Relaxed point defects in Mg2Al7 (P-31m)

Each is one defect in a periodic cell, named by the atoms that it adds and removes. Nearby atoms may have rearranged, and its site needn't be the most stable one. Unless it was free, the lattice is the bulk crystal's, which may come from another functional.

One Mg vacancy (Al56Mg15), relaxed in PBEsol:
71
Lattice="5.0466 8.7409 0 5.0466 -8.7409 0 0 0 -14.24" pbc="T T T"
Al 4.274 -7.286 -11.854
Al 6.696 -5.767 -11.854
Al 4.17 -4.429 -11.854
Al 1.691 -2.922 -11.821
Al 6.733 -2.92 -11.825
Al 4.238 -1.467 -11.842
Al 9.255 -1.445 -11.821
Al 1.675 -0.001 -11.825
Al 6.721 0.033 -11.842
Al 4.181 1.434 -11.842
Al 6.732 2.921 -11.825
Al 4.193 4.367 -11.821
Al 3.363 -2.941 -9.556
Al 8.435 0.013 -9.556
Al 3.341 2.928 -9.556
Al 5.901 -4.364 -9.538
Al 8.401 -2.927 -9.541
Al 0.834 -1.441 -9.541
Al 5.886 -1.432 -9.548
Al 3.387 -0.011 -9.548
Al 0.84 1.442 -9.538
Al 5.867 1.443 -9.548
Al 8.399 2.922 -9.538
Al 5.904 4.369 -9.541
Al 5.047 -8.733 -7.12
Mg 5.047 -5.827 -7.12
Al 2.53 -4.374 -7.12
Al 7.563 -4.374 -7.12
Mg 5.047 -2.91 -7.12
Mg 2.522 -1.458 -7.12
Mg 7.572 -1.458 -7.12
Al 5.047 0 -7.12
Mg 2.526 1.455 -7.12
Mg 7.567 1.455 -7.12
Mg 5.047 2.916 -7.12
Mg 5.047 5.827 -7.12
Al 4.192 -4.364 -4.702
Al 1.692 -2.927 -4.699
Al 6.73 -2.941 -4.684
Al 4.207 -1.432 -4.692
Al 9.259 -1.441 -4.699
Al 1.658 0.013 -4.684
Al 6.706 -0.011 -4.692
Al 4.227 1.443 -4.692
Al 9.253 1.442 -4.702
Al 1.694 2.922 -4.702
Al 6.752 2.928 -4.684
Al 4.189 4.369 -4.699
Al 5.819 -7.286 -2.386
Al 3.397 -5.767 -2.386
Al 5.923 -4.429 -2.386
Al 3.36 -2.92 -2.415
Al 8.402 -2.922 -2.419
Al 5.855 -1.467 -2.398
Al 0.838 -1.445 -2.419
Al 3.372 0.033 -2.398
Al 8.418 -0.001 -2.415
Al 5.912 1.434 -2.398
Al 3.361 2.921 -2.415
Al 5.9 4.367 -2.419
Mg 5.047 -3.086 0
Mg 2.548 -1.443 0
Mg 7.545 -1.443 0
Al 5.047 0 0
Mg 2.374 1.543 0
Mg 7.719 1.543 0
Mg 5.047 2.885 0
Al 2.533 4.376 0
Al 7.56 4.376 0
Mg 5.047 5.827 0
Al 5.047 8.73 0

One Al vacancy (Al55Mg16), relaxed in PBEsol:
71
Lattice="5.0466 8.7409 0 5.0466 -8.7409 0 0 0 -14.24" pbc="T T T"
Mg 2.488 -1.443 -14.188
Mg 2.488 1.443 -14.188
Al 4.27 -7.319 -11.86
Al 4.27 7.319 -11.86
Al 4.185 -4.374 -11.842
Al 1.699 -2.94 -11.823
Al 6.747 -2.931 -11.849
Al 4.224 -1.435 -11.826
Al 6.719 0 -11.845
Al 4.224 1.435 -11.826
Al 1.699 2.94 -11.823
Al 6.747 2.931 -11.849
Al 4.185 4.374 -11.842
Al 0.864 -1.421 -9.579
Al 3.372 0 -9.576
Al 8.461 0 -9.552
Al 0.864 1.421 -9.579
Al 5.928 -4.365 -9.518
Al 3.361 -2.939 -9.52
Al 8.406 -2.917 -9.535
Al 5.877 -1.435 -9.523
Al 5.877 1.435 -9.523
Al 3.361 2.939 -9.52
Al 8.406 2.917 -9.535
Al 5.928 4.365 -9.518
Mg 5.055 -5.835 -7.122
Al 2.531 -4.373 -7.089
Mg 5.05 -2.914 -7.097
Mg 2.529 -1.457 -7.117
Mg 7.573 -1.454 -7.106
Al 0.008 0 -7.077
Al 5.042 0 -7.107
Mg 2.529 1.457 -7.117
Mg 7.573 1.454 -7.106
Mg 5.05 2.914 -7.097
Al 2.531 4.373 -7.089
Mg 5.055 5.835 -7.122
Al 4.222 -7.296 -4.694
Al 4.183 -4.371 -4.694
Al 1.692 -2.927 -4.703
Al 6.74 -2.925 -4.693
Al 4.198 -1.431 -4.693
Al 1.67 0 -4.698
Al 6.696 0 -4.703
Al 4.198 1.431 -4.693
Al 1.692 2.927 -4.703
Al 6.74 2.925 -4.693
Al 4.183 4.371 -4.694
Al 4.222 7.296 -4.694
Al 5.9 -4.369 -2.425
Al 3.334 -2.912 -2.411
Al 8.396 -2.936 -2.419
Al 0.84 -1.447 -2.423
Al 5.872 -1.436 -2.421
Al 3.371 0 -2.39
Al 8.425 0 -2.423
Al 0.84 1.447 -2.423
Al 5.872 1.436 -2.421
Al 3.334 2.912 -2.411
Al 8.396 2.936 -2.419
Al 5.9 4.369 -2.425
Al 10.064 0 -0.079
Mg 5.04 -5.823 -0.016
Al 7.558 -4.371 -0.036
Mg 5.028 -2.908 -0.016
Mg 7.556 -1.459 -0.018
Al 5.027 0 -0.022
Mg 7.556 1.459 -0.018
Mg 5.028 2.908 -0.016
Al 7.558 4.371 -0.036
Mg 5.04 5.823 -0.016
